Relaxed structures from a DFT study of these cases:
- the reaction O-H* + HfCp(NMe2)3 → O-Hf(C5H5)(NMe2)2* + HNMe2 (HfCp(NMe2)3 = (cyclopentadienyl)tris(dimethylamido)hafnium) at a full inhibitor layer of acetic acid (bound by AcOH + OH* → C2H3O2* + H2O; 6.7 per nm²), less one molecule per cell, on amorphous HfO2 with 6.7 OH per nm²
- the reaction [C2H3O2]* + HfCp(NMe2)3 → NMe2* + [C2H3O2]Hf(C5H5)(NMe2)2* (HfCp(NMe2)3 = (cyclopentadienyl)tris(dimethylamido)hafnium) at a full inhibitor layer of acetic acid (bound by AcOH + OH* → C2H3O2* + H2O; 6.7 per nm²), less one molecule per cell, on amorphous HfO2 with 6.7 OH per nm²
- (cyclopentadienyl)tris(dimethylamido)hafnium adsorbed on a full inhibitor layer of acetic acid (bound by AcOH + OH* → C2H3O2* + H2O; 6.7 per nm²), less one molecule per cell, on amorphous HfO2 with 6.7 OH per nm²
- (cyclopentadienyl)tris(dimethylamido)hafnium adsorbed on a full inhibitor layer of acetic acid (bound by AcOH + OH* → C2H3O2* + H2O; 6.7 per nm²) on amorphous HfO2 with 6.7 OH per nm²

They can include metastable forms and reference structures, such as a clean host or a free molecule. Learned potentials proposed many of the starting structures, and made any amorphous part.

A slab (C25H51Hf29N3O70), relaxed in r2SCAN+rVV10 with the first 49 atoms held:
178
Lattice="11.0452 0 0 -0.3012 10.8186 0 0 0 35" pbc="T T F"
H 3.936 6.808 6
O 4.147 7.473 6.655
H 0.503 1.544 7.021
H 2.618 3.776 7.005
O 1.034 0.885 7.479
O 1.971 3.436 7.627
H 6.892 8.544 7.691
O 1.544 9.102 7.869
O 9.528 8.735 8.066
Hf 3.057 7.979 8.209
H 4.377 10.627 8.22
O 2.018 6.307 8.3
O 4.565 9.685 8.311
O 6.901 8.257 8.61
Hf -0.088 9.996 8.559
O 10.165 4.413 8.75
Hf 2.333 1.742 8.914
O 4.261 1.958 8.916
Hf 1.026 4.792 8.981
H 6.879 6.044 8.958
O 9.872 0.572 9.287
O 6.962 5.309 9.578
O 7.571 2.533 9.751
Hf 8.725 8.243 9.782
O 1.72 0.124 9.932
Hf 5.617 9.168 10.042
O 1.548 3.061 10.13
Hf 8.717 4.309 10.109
O 3.958 7.954 10.117
Hf 5.618 2.347 10.356
O 9.403 6.454 10.389
O 10.53 9.066 10.431
O 5.564 0.263 10.567
Hf 8.797 1.012 10.78
O 7.66 9.826 10.836
O 0.983 5.385 10.872
O 5.046 4.194 10.951
O 6.887 7.56 10.973
O 9.74 2.813 11.216
Hf 6.206 5.764 11.69
O 1.466 8.172 11.661
Hf 0.733 10.249 11.7
Hf -0.152 6.857 11.828
Hf 0.517 3.438 11.92
O 7.726 4.499 11.956
O 4.279 2.079 12.061
O 6.846 1.814 12.203
Hf 3.387 7.977 12.179
O 5.192 9.052 12.168
O 9.963 0.165 12.21
O 0.995 1.482 12.315
O 4.149 6.11 12.359
O 2.784 10.147 12.565
Hf 5.219 0.305 12.674
Hf 4.018 3.975 12.652
O 10.354 5.042 12.651
O 9.379 8.101 12.765
Hf 7.377 8.706 12.783
O 2.178 3.812 13.336
O 6.749 6.845 13.441
O 6.658 10.462 13.569
Hf 7.367 3.149 13.684
O 5.593 4.146 13.73
O 0.406 9.862 13.681
Hf 10.691 1.052 13.914
O 0.411 6.937 13.936
O 8.767 1.719 14.226
O 10.956 3.094 14.175
O 3.089 8.095 14.264
O 4.272 0.361 14.521
Hf 2.2 10.141 14.639
O 8.229 4.707 14.726
Hf 10.299 5.083 14.666
Hf 10.082 8.605 14.822
O 7.962 8.758 14.851
O 1.509 1.096 15.015
O 6.508 1.907 15.236
Hf 7.944 0.163 15.294
Hf 1.775 3.102 15.262
O 9.638 10.566 15.29
Hf 7.418 6.622 15.351
O 9.439 6.749 15.408
Hf 1.869 7.023 15.373
O 1.221 5.082 15.52
O 5.668 8.032 15.792
O 0.999 8.703 15.834
Hf 4.945 1.281 16.238
O 3.552 2.795 16.189
O 5.781 10.18 16.353
O 6.043 5.439 16.458
C 5.542 8.925 16.638
O 10.047 4.352 16.753
O 2.908 10.69 16.841
O 0.641 2.881 17.039
H 7.824 3.64 17.041
O 9.628 8.623 17.145
O 8.241 0.789 17.248
O 2.608 6.785 17.349
O 7.831 7.292 17.376
C 10.78 3.657 17.488
C 6.048 4.71 17.482
C 8.845 7.925 17.83
C 2.466 0.088 17.88
C 7.292 4.022 17.908
H 0.426 9.708 17.916
C 5.119 8.63 18.034
O 5.088 1.764 18.153
O 4.993 4.585 18.182
O 2.336 4.756 18.212
H 5.17 7.56 18.213
H 4.09 8.972 18.154
C 2.582 5.982 18.338
H 1.883 8.835 18.277
H 10.489 1.003 18.354
O 2.402 1.211 18.43
H 7.932 4.782 18.364
C 1.379 9.782 18.448
C 8.412 0.361 18.464
Hf 3.631 3.011 18.503
H 7.073 3.224 18.611
H 5.749 9.204 18.715
C 10.595 3.752 18.97
C 9.775 0.598 19.068
O 7.247 10.617 19.127
H 9.572 3.482 19.231
H 10.745 4.792 19.268
C 9.063 7.827 19.316
H 0.249 3.116 19.503
H 1.187 9.957 19.504
H 9.839 10.469 19.459
H 10.095 8.058 19.576
C 2.802 6.542 19.71
H 8.788 6.835 19.674
H 3.39 7.454 19.68
H 8.404 8.554 19.801
H 9.674 1.267 19.924
H 1.821 6.784 20.132
H 5.508 1.191 20.301
O 3.562 3.046 20.409
H 3.255 5.794 20.36
H 7.539 2.294 20.632
H 1.264 0.948 20.721
H 6.177 3.439 20.758
H 1.538 4.29 20.916
H 3.186 10.272 20.917
C 6.65 2.567 21.213
N 5.697 1.452 21.272
H 7.337 0.122 21.516
C 1.779 0.694 21.636
C 2.66 10.739 21.738
H 5.446 10.229 21.794
C 6.345 0.31 21.935
C 1.282 4.426 21.965
H 1.077 5.497 22.134
H 6.958 2.82 22.227
H 0.32 3.903 22.151
Hf 3.56 2.32 22.288
N 2.345 3.95 22.81
C 1.438 1.144 22.932
H 5.035 4.689 22.944
H 6.426 0.521 23.002
C 3.044 10.714 23.099
H 0.598 1.773 23.183
H 3.901 10.203 23.508
C 2.405 0.651 23.835
N 4.83 2.793 23.849
C 5.342 4.151 23.846
H 6.442 4.178 23.9
C 2.012 4.229 24.19
H 1.885 5.31 24.362
H 1.059 3.754 24.494
H 4.965 4.727 24.707
H 2.43 0.839 24.898
H 2.791 3.864 24.861
C 5.279 2.103 25.033
H 4.906 1.079 25.061
H 6.38 2.059 25.09
H 4.942 2.609 25.952

A slab (C23H44Hf29N2O70), relaxed in r2SCAN+rVV10 with the first 49 atoms held:
168
Lattice="11.0452 0 0 -0.3012 10.8186 0 0 0 35" pbc="T T F"
H 3.936 6.808 6
O 4.147 7.473 6.655
H 0.503 1.544 7.021
H 2.618 3.776 7.005
O 1.034 0.885 7.479
O 1.971 3.436 7.627
H 6.892 8.544 7.691
O 1.544 9.102 7.869
O 9.528 8.735 8.066
Hf 3.057 7.979 8.209
H 4.377 10.627 8.22
O 2.018 6.307 8.3
O 4.565 9.685 8.311
O 6.901 8.257 8.61
Hf -0.088 9.996 8.559
O 10.165 4.413 8.75
Hf 2.333 1.742 8.914
O 4.261 1.958 8.916
Hf 1.026 4.792 8.981
H 6.879 6.044 8.958
O 9.872 0.572 9.287
O 6.962 5.309 9.578
O 7.571 2.533 9.751
Hf 8.725 8.243 9.782
O 1.72 0.124 9.932
Hf 5.617 9.168 10.042
O 1.548 3.061 10.13
Hf 8.717 4.309 10.109
O 3.958 7.954 10.117
Hf 5.618 2.347 10.356
O 9.403 6.454 10.389
O 10.53 9.066 10.431
O 5.564 0.263 10.567
Hf 8.797 1.012 10.78
O 7.66 9.826 10.836
O 0.983 5.385 10.872
O 5.046 4.194 10.951
O 6.887 7.56 10.973
O 9.74 2.813 11.216
Hf 6.206 5.764 11.69
O 1.466 8.172 11.661
Hf 0.733 10.249 11.7
Hf -0.152 6.857 11.828
Hf 0.517 3.438 11.92
O 7.726 4.499 11.956
O 4.279 2.079 12.061
O 6.846 1.814 12.203
Hf 3.387 7.977 12.179
O 5.192 9.052 12.168
O 9.963 0.165 12.209
O 0.995 1.483 12.315
O 4.15 6.11 12.362
O 2.78 10.146 12.563
Hf 5.221 0.305 12.673
Hf 4.02 3.974 12.653
O 10.358 5.044 12.653
O 9.378 8.1 12.766
Hf 7.378 8.702 12.784
O 2.177 3.814 13.334
O 6.752 6.842 13.445
O 6.656 10.457 13.571
Hf 7.37 3.148 13.687
O 5.594 4.143 13.734
O 0.402 9.864 13.68
Hf 10.687 1.052 13.912
O 0.41 6.945 13.936
O 8.765 1.712 14.226
O 10.954 3.095 14.175
O 3.091 8.098 14.266
O 4.266 0.361 14.516
Hf 2.195 10.145 14.639
O 8.242 4.707 14.714
Hf 10.296 5.082 14.667
Hf 10.084 8.609 14.827
O 7.963 8.759 14.854
O 1.504 1.099 15.017
O 6.512 1.896 15.23
Hf 7.945 0.151 15.296
Hf 1.769 3.104 15.256
O 9.64 10.569 15.294
Hf 7.43 6.62 15.36
O 9.448 6.751 15.416
Hf 1.864 7.031 15.37
O 1.221 5.087 15.519
O 5.676 7.993 15.821
O 1.002 8.716 15.834
Hf 4.956 1.267 16.232
O 3.552 2.789 16.174
O 5.761 10.152 16.351
O 6.16 5.377 16.49
C 5.522 8.9 16.651
O 10.041 4.354 16.767
O 2.899 10.703 16.853
O 0.648 2.896 17.045
O 9.642 8.635 17.142
O 8.216 0.769 17.253
H 7.69 3.357 17.4
O 2.554 6.826 17.371
O 7.847 7.306 17.386
C 10.804 3.691 17.5
C 6.092 4.727 17.563
C 8.862 7.938 17.833
C 2.464 0.121 17.892
C 5.06 8.615 18.037
H 0.383 9.8 17.962
O 5.116 1.82 18.118
C 7.299 4.069 18.13
O 2.341 4.759 18.141
H 4.014 8.913 18.117
O 4.983 4.633 18.173
H 5.143 7.55 18.236
H 8.067 4.833 18.264
C 2.494 5.988 18.328
H 1.816 8.879 18.314
H 10.418 1.11 18.429
O 2.428 1.247 18.44
Hf 3.646 3.041 18.433
C 8.387 0.331 18.469
C 1.348 9.845 18.478
H 5.648 9.218 18.73
C 10.68 3.85 18.986
C 9.687 0.715 19.131
H 7.062 3.558 19.061
O 7.27 10.478 19.085
H 10.826 4.905 19.229
H 9.669 3.588 19.294
C 9.097 7.834 19.315
H 0.359 3.243 19.523
H 1.181 10.05 19.534
H 10.117 8.119 19.569
H 9.787 10.657 19.637
C 2.562 6.511 19.731
H 8.881 6.823 19.661
H 3.289 7.318 19.81
H 8.402 8.516 19.812
H 9.476 1.456 19.905
H 1.584 6.93 19.986
H 4.446 0.127 20.123
O 3.535 3.159 20.36
H 2.791 5.704 20.426
H 6.772 5.393 20.629
C 4.619 0.299 21.174
H 6.817 0.49 21.213
H 8.376 3.628 21.158
H 5.166 5.355 21.367
C 6.218 5.105 21.535
C 5.883 0.522 21.755
N 6.379 3.689 21.839
Hf 4.584 2.72 21.95
C 7.77 3.373 22.043
H 2.568 0.347 22.055
C 3.638 0.431 22.188
H 7.907 2.312 22.249
H 1.744 3.559 22.427
H 6.578 5.738 22.36
H 8.196 3.942 22.885
C 5.691 0.781 23.137
N 3.615 3.878 23.324
C 2.171 3.964 23.349
C 4.304 0.717 23.408
H 1.836 5.009 23.438
H 6.465 0.995 23.859
H 1.732 3.413 24.197
H 3.833 0.875 24.367
C 4.208 4.446 24.514
H 5.297 4.384 24.465
H 3.936 5.506 24.63
H 3.88 3.928 25.429

A slab (C14H28Hf28O70), relaxed in r2SCAN+rVV10 with the first 49 atoms held:
140
Lattice="11.0452 0 0 -0.3012 10.8186 0 0 0 30" pbc="T T F"
H 3.936 6.808 6
O 4.147 7.473 6.655
H 0.503 1.544 7.021
H 2.618 3.776 7.005
O 1.034 0.885 7.479
O 1.971 3.436 7.627
H 6.892 8.544 7.691
O 1.544 9.102 7.87
O 9.528 8.735 8.066
Hf 3.057 7.979 8.209
H 4.377 10.627 8.22
O 2.018 6.307 8.3
O 4.565 9.685 8.312
O 6.901 8.257 8.61
Hf -0.088 9.996 8.559
O 10.165 4.413 8.75
Hf 2.333 1.742 8.914
O 4.261 1.958 8.916
Hf 1.026 4.792 8.981
H 6.879 6.044 8.958
O 9.872 0.572 9.287
O 6.962 5.309 9.578
O 7.571 2.533 9.751
Hf 8.725 8.243 9.782
O 1.72 0.124 9.932
Hf 5.617 9.168 10.042
O 1.548 3.061 10.13
Hf 8.717 4.309 10.109
O 3.958 7.954 10.117
Hf 5.618 2.347 10.356
O 9.403 6.454 10.389
O 10.53 9.066 10.431
O 5.564 0.263 10.567
Hf 8.797 1.012 10.78
O 7.66 9.826 10.836
O 0.983 5.385 10.872
O 5.046 4.194 10.951
O 6.887 7.56 10.973
O 9.74 2.813 11.216
Hf 6.206 5.764 11.69
O 1.466 8.172 11.661
Hf 0.733 10.249 11.7
Hf -0.152 6.857 11.828
Hf 0.517 3.438 11.92
O 7.726 4.499 11.956
O 4.279 2.079 12.061
O 6.846 1.814 12.203
Hf 3.387 7.977 12.179
O 5.192 9.052 12.168
O 9.958 0.171 12.235
O 0.984 1.479 12.311
O 4.181 6.113 12.329
O 10.297 5.02 12.576
O 2.803 10.151 12.556
Hf 5.204 0.307 12.664
Hf 4.013 4.017 12.681
O 9.407 8.087 12.79
Hf 7.402 8.696 12.773
O 2.119 3.811 13.239
O 6.764 6.838 13.46
O 6.683 10.456 13.525
Hf 7.352 3.113 13.684
O 5.616 4.135 13.739
O 0.409 9.894 13.695
Hf 10.746 1.058 13.942
O 0.449 6.813 13.917
O 8.794 1.721 14.232
O -0.071 3.108 14.223
O 3.007 8.063 14.244
O 4.329 0.334 14.543
Hf 10.212 5.08 14.543
Hf 2.22 10.049 14.636
O 8.242 4.644 14.799
Hf 10.127 8.618 14.871
O 7.951 8.761 14.862
O 1.613 1.198 15.008
Hf 7.946 0.137 15.226
O 6.478 1.805 15.202
Hf 1.807 3.26 15.214
O 3.214 5.21 15.186
O 9.647 10.576 15.317
Hf 7.417 6.622 15.365
O 9.427 6.741 15.382
Hf 1.83 6.825 15.419
O 0.764 4.987 15.776
O 1.017 8.672 15.778
O 5.667 7.938 15.975
O 3.835 2.877 16.097
Hf 4.919 1.191 16.265
O 5.866 10.118 16.356
O 6.172 5.262 16.462
O 3.033 10.377 16.691
Hf 4.236 4.759 16.807
C 5.662 8.897 16.753
O 9.678 8.636 17.109
O 1.13 2.757 17.244
O 8.206 0.797 17.277
H 6.721 4.967 17.278
O 3.376 6.704 17.352
O 7.89 7.3 17.383
H 0.765 0.207 17.643
O 1.229 6.894 17.708
C 2.85 0.134 17.76
C 8.896 7.959 17.808
O 6.229 1.587 17.965
C 7.455 1.321 18.143
O 2.53 4.268 18.068
H 1.057 9.47 18.145
C 1.56 3.462 18.189
C 2.367 6.823 18.18
C 5.454 8.744 18.23
O 3.554 1.027 18.263
C 1.219 10.54 18.272
H 5.402 7.698 18.512
H 4.542 9.269 18.517
O 7.243 4.588 18.674
H 6.283 9.237 18.742
O 5.014 4.575 18.825
H 1.394 0.052 19.302
C 6.194 4.529 19.336
C 9.153 7.925 19.293
H 8.45 2.67 19.41
H 10.17 7.559 19.449
C 8.068 1.648 19.471
C 0.875 3.4 19.518
H 0.265 2.504 19.596
H 0.222 4.275 19.59
C 2.65 6.912 19.641
H 8.896 0.972 19.676
H 9.11 8.941 19.69
H 8.437 7.285 19.804
H 3.381 6.149 19.909
H 3.082 7.891 19.86
H 1.732 6.79 20.211
H 7.321 1.612 20.262
H 1.607 3.453 20.322
C 6.242 4.411 20.836
H 5.642 3.556 21.15
H 7.264 4.313 21.193
H 5.785 5.301 21.275

A slab (C25H51Hf29N3O70), relaxed in r2SCAN+rVV10 with the first 49 atoms held:
178
Lattice="11.0452 0 0 -0.3012 10.8186 0 0 0 35" pbc="T T F"
H 3.936 6.808 6
O 4.147 7.473 6.655
H 0.503 1.544 7.021
H 2.618 3.776 7.005
O 1.034 0.885 7.479
O 1.971 3.436 7.627
H 6.892 8.544 7.691
O 1.544 9.102 7.869
O 9.528 8.735 8.066
Hf 3.057 7.979 8.209
H 4.377 10.627 8.22
O 2.018 6.307 8.3
O 4.565 9.685 8.311
O 6.901 8.257 8.61
Hf -0.088 9.996 8.559
O 10.165 4.413 8.75
Hf 2.333 1.742 8.914
O 4.261 1.958 8.916
Hf 1.026 4.792 8.981
H 6.879 6.044 8.958
O 9.872 0.572 9.287
O 6.962 5.309 9.578
O 7.571 2.533 9.751
Hf 8.725 8.243 9.782
O 1.72 0.124 9.932
Hf 5.617 9.168 10.042
O 1.548 3.061 10.13
Hf 8.717 4.309 10.109
O 3.958 7.954 10.117
Hf 5.618 2.347 10.356
O 9.403 6.454 10.389
O 10.53 9.066 10.431
O 5.564 0.263 10.567
Hf 8.797 1.012 10.78
O 7.66 9.826 10.836
O 0.983 5.385 10.872
O 5.046 4.194 10.951
O 6.887 7.56 10.973
O 9.74 2.813 11.216
Hf 6.206 5.764 11.69
O 1.466 8.172 11.661
Hf 0.733 10.249 11.7
Hf -0.152 6.857 11.828
Hf 0.517 3.438 11.92
O 7.726 4.499 11.956
O 4.279 2.079 12.061
O 6.846 1.814 12.203
Hf 3.387 7.977 12.179
O 5.192 9.052 12.168
O 9.951 0.165 12.24
O 0.981 1.472 12.307
O 4.178 6.108 12.328
O 10.27 5.012 12.557
O 2.797 10.152 12.601
Hf 5.205 0.33 12.744
Hf 4.019 4.026 12.698
Hf 7.413 8.69 12.74
O 9.412 8.078 12.778
O 2.12 3.805 13.223
O 6.75 6.844 13.436
O 6.735 10.44 13.476
Hf 7.355 3.126 13.625
O 0.389 9.876 13.694
O 5.622 4.173 13.771
Hf 10.752 1.057 13.939
O 0.451 6.778 13.894
O 8.807 1.767 14.208
O -0.067 3.108 14.193
O 2.989 8.01 14.242
Hf 10.192 5.074 14.522
O 4.314 0.109 14.704
Hf 2.189 9.997 14.694
O 6.341 1.676 14.828
O 8.202 4.658 14.83
Hf 10.12 8.615 14.84
O 7.969 8.762 14.832
O 1.602 1.163 15
Hf 7.942 0.174 15.163
Hf 1.813 3.252 15.2
O 3.23 5.069 15.213
Hf 7.407 6.67 15.325
O 9.634 10.587 15.343
O 9.429 6.745 15.362
Hf 1.847 6.769 15.414
O 0.748 4.984 15.745
O 0.976 8.605 15.764
O 5.663 8.163 15.864
O 3.734 2.712 16.051
Hf 5.03 1.195 16.267
O 6.086 10.254 16.5
O 6.057 5.619 16.578
Hf 4.328 4.551 16.791
C 5.741 9 16.756
O 7.967 1.558 16.938
H 0.905 0.446 17.046
O 6.241 2.951 17.039
O 2.839 10.074 17.002
C 7.476 2.685 17.229
O 0.872 2.789 17.171
O 9.691 8.574 17.177
O 3.396 6.558 17.299
O 7.887 7.283 17.33
H 9.392 3.547 17.499
H 6.289 5.913 17.505
H 8.032 4.702 17.739
O 1.265 6.859 17.659
C 8.971 7.762 17.789
C 8.38 3.685 17.88
O 2.438 4.178 17.893
H 0.053 9.809 17.86
C 0.733 10.664 17.94
C 2.111 10.127 18.029
C 1.362 3.534 18.054
C 2.4 6.674 18.126
C 5.49 8.74 18.195
H 2.871 1.684 18.321
N 4.865 1.075 18.412
H 5.163 7.722 18.353
H 4.755 9.469 18.537
H 6.42 8.914 18.739
H 0.78 0.43 18.823
H 6.814 0.513 18.941
O 4.807 4.553 18.89
C 3.704 1.645 19.024
H 8.394 3.478 18.955
C 9.365 7.287 19.163
O 2.527 9.701 19.186
C 5.972 1.087 19.331
H 0.134 4.678 19.322
O 6.479 5.971 19.26
H 9.01 6.268 19.31
H 10.444 7.357 19.277
H 3.864 2.656 19.417
C 0.636 3.706 19.355
H 6.341 2.109 19.541
H 10.932 2.929 19.485
C 5.69 5.104 19.645
C 2.64 6.591 19.586
H 2.909 5.562 19.824
H 3.478 7.229 19.848
H 3.356 1.051 19.894
H 8.864 7.899 19.918
H 10.561 9.456 19.94
H 1.753 6.893 20.135
H 1.342 3.724 20.186
H 5.691 0.661 20.309
H 5.085 7.707 20.912
H 4.881 9.458 20.902
C -0.132 9.625 20.942
H 0.154 1.031 21.085
H 6.061 3.598 21.111
C 5.72 4.635 21.079
Hf 2.338 9.954 21.281
C 0.361 0.076 21.545
H 2.339 2.124 21.53
H 4.714 4.651 21.498
C 4.769 8.56 21.526
H 6.386 5.258 21.672
H 0.233 7.573 21.708
H 3.955 2.69 21.931
C 0.256 8.641 21.87
N 3.403 8.421 22.018
C 3.161 1.998 22.238
H 3.531 6.337 22.247
N 3.638 0.633 22.268
H 5.487 8.66 22.351
C 3.253 7.234 22.818
C 0.544 10.688 22.858
H 5.571 1.08 23.001
C 0.688 9.3 23.052
H 2.803 2.322 23.229
H 2.224 7.112 23.151
C 4.67 0.506 23.274
H 4.658 10.286 23.416
H 1.099 0.638 23.571
H 3.902 7.264 23.705
H 1.061 8.83 23.949
H 4.327 0.893 24.246

A slab (C25H51Hf29N3O70), relaxed in r2SCAN+rVV10 with the first 49 atoms held:
178
Lattice="11.0452 0 0 -0.3012 10.8186 0 0 0 35" pbc="T T F"
H 3.936 6.808 6
O 4.147 7.473 6.655
H 0.503 1.544 7.021
H 2.618 3.776 7.005
O 1.034 0.885 7.479
O 1.971 3.436 7.627
H 6.892 8.544 7.691
O 1.544 9.102 7.869
O 9.528 8.735 8.066
Hf 3.057 7.979 8.209
H 4.377 10.627 8.22
O 2.018 6.307 8.3
O 4.565 9.685 8.311
O 6.901 8.257 8.61
Hf -0.088 9.996 8.559
O 10.165 4.413 8.75
Hf 2.333 1.742 8.914
O 4.261 1.958 8.916
Hf 1.026 4.792 8.981
H 6.879 6.044 8.958
O 9.872 0.572 9.287
O 6.962 5.309 9.578
O 7.571 2.533 9.751
Hf 8.725 8.243 9.782
O 1.72 0.124 9.932
Hf 5.617 9.168 10.042
O 1.548 3.061 10.13
Hf 8.717 4.309 10.109
O 3.958 7.954 10.117
Hf 5.618 2.347 10.356
O 9.403 6.454 10.389
O 10.53 9.066 10.431
O 5.564 0.263 10.567
Hf 8.797 1.012 10.78
O 7.66 9.826 10.836
O 0.983 5.385 10.872
O 5.046 4.194 10.951
O 6.887 7.56 10.973
O 9.74 2.813 11.216
Hf 6.206 5.764 11.69
O 1.466 8.172 11.661
Hf 0.733 10.249 11.7
Hf -0.152 6.857 11.828
Hf 0.517 3.438 11.92
O 7.726 4.499 11.956
O 4.279 2.079 12.061
O 6.846 1.814 12.203
Hf 3.387 7.977 12.179
O 5.192 9.052 12.168
O 9.956 0.166 12.234
O 0.984 1.473 12.308
O 4.181 6.109 12.33
O 10.275 5.012 12.564
O 2.797 10.157 12.617
Hf 4.019 4.029 12.704
Hf 7.413 8.68 12.73
Hf 5.202 0.334 12.763
O 9.411 8.066 12.77
O 2.12 3.799 13.22
O 6.761 6.831 13.426
O 6.748 10.437 13.446
Hf 7.359 3.134 13.61
O 0.389 9.87 13.692
O 5.622 4.173 13.784
Hf 10.753 1.064 13.935
O 0.439 6.784 13.906
O 8.807 1.781 14.2
O -0.061 3.112 14.207
O 2.969 8.003 14.241
Hf 10.202 5.079 14.532
Hf 2.166 9.997 14.715
O 4.302 0.063 14.752
O 6.318 1.648 14.765
O 8.209 4.664 14.817
Hf 10.122 8.599 14.834
O 7.973 8.751 14.812
O 1.594 1.158 15.01
Hf 7.94 0.168 15.128
Hf 1.822 3.247 15.205
O 3.24 5.055 15.197
Hf 7.422 6.673 15.313
O 9.626 10.591 15.308
O 9.436 6.735 15.41
Hf 1.854 6.769 15.433
O 5.613 8.165 15.732
O 0.763 4.988 15.76
O 0.967 8.594 15.781
O 3.743 2.704 16.043
Hf 5.055 1.206 16.256
O 6.106 10.216 16.452
O 6.096 5.653 16.59
C 5.686 8.975 16.649
Hf 4.368 4.547 16.761
O 7.916 1.564 16.895
O 6.244 3.008 16.956
O 9.621 8.708 17.061
O 2.666 10.094 17.141
C 7.47 2.714 17.167
O 0.94 2.809 17.194
O 3.42 6.559 17.242
H 0.754 0.557 17.265
O 7.782 7.46 17.305
H 9.403 3.539 17.388
H 6.328 5.932 17.515
H 8.08 4.712 17.729
O 1.323 6.885 17.74
C 8.695 8.223 17.741
C 8.409 3.682 17.813
O 2.508 4.194 17.922
H -0.12 9.863 17.945
C 1.407 3.588 18.061
C 2.483 6.695 18.134
C 5.324 8.688 18.058
C 0.571 10.7 18.106
H 5.308 7.624 18.246
H 4.347 9.133 18.241
C 1.934 10.129 18.151
N 4.994 1.039 18.369
H 2.966 1.599 18.428
H 6.03 9.184 18.715
H 6.946 0.44 18.848
O 4.877 4.561 18.84
H 8.469 3.432 18.876
H 0.621 0.382 19.043
C 3.854 1.597 19.065
H 0.007 4.763 19.078
C 6.131 1.049 19.244
C 8.616 8.614 19.189
C 0.602 3.869 19.294
O 6.558 5.934 19.319
H 8.029 9.535 19.263
O 2.32 9.629 19.304
H 6.545 2.064 19.401
H 4.016 2.634 19.385
H -0.076 3.046 19.509
H 9.612 8.839 19.544
C 5.754 5.055 19.64
C 2.833 6.611 19.576
H 3.087 5.576 19.8
H 3.709 7.219 19.789
H 8.13 7.84 19.781
H 3.628 1.013 19.96
H 1.244 4.085 20.146
H 1.983 6.916 20.176
H 5.877 0.679 20.251
H -0.153 7.55 20.468
H 4.654 9.672 20.546
H 5.438 8.118 20.839
H 6.026 3.437 21.003
C 5.737 4.489 21.041
H 1.142 1.3 21.132
H 10.162 10.067 21.117
H 2.46 2.458 21.276
C 4.942 8.964 21.334
H 4.721 4.518 21.441
C 0.101 8.075 21.377
Hf 2.178 9.494 21.37
H 6.418 5.035 21.689
C 10.773 9.405 21.713
C 1.961 1.622 21.784
N 2.891 0.545 22.037
H 5.686 9.471 21.965
N 3.783 8.536 22.106
H 4.562 1.783 22.371
C 0.888 7.571 22.431
H 1.346 6.594 22.464
H 4.6 6.659 22.586
H 1.517 2.011 22.715
C 3.981 0.994 22.872
C 0.272 9.703 22.983
H 4.654 0.17 23.108
C 4.155 7.537 23.075
C 1.001 8.579 23.42
H 0.178 10.641 23.508
H 3.296 7.207 23.655
H 3.613 1.415 23.821
H 4.908 7.928 23.774
H 1.556 8.511 24.343
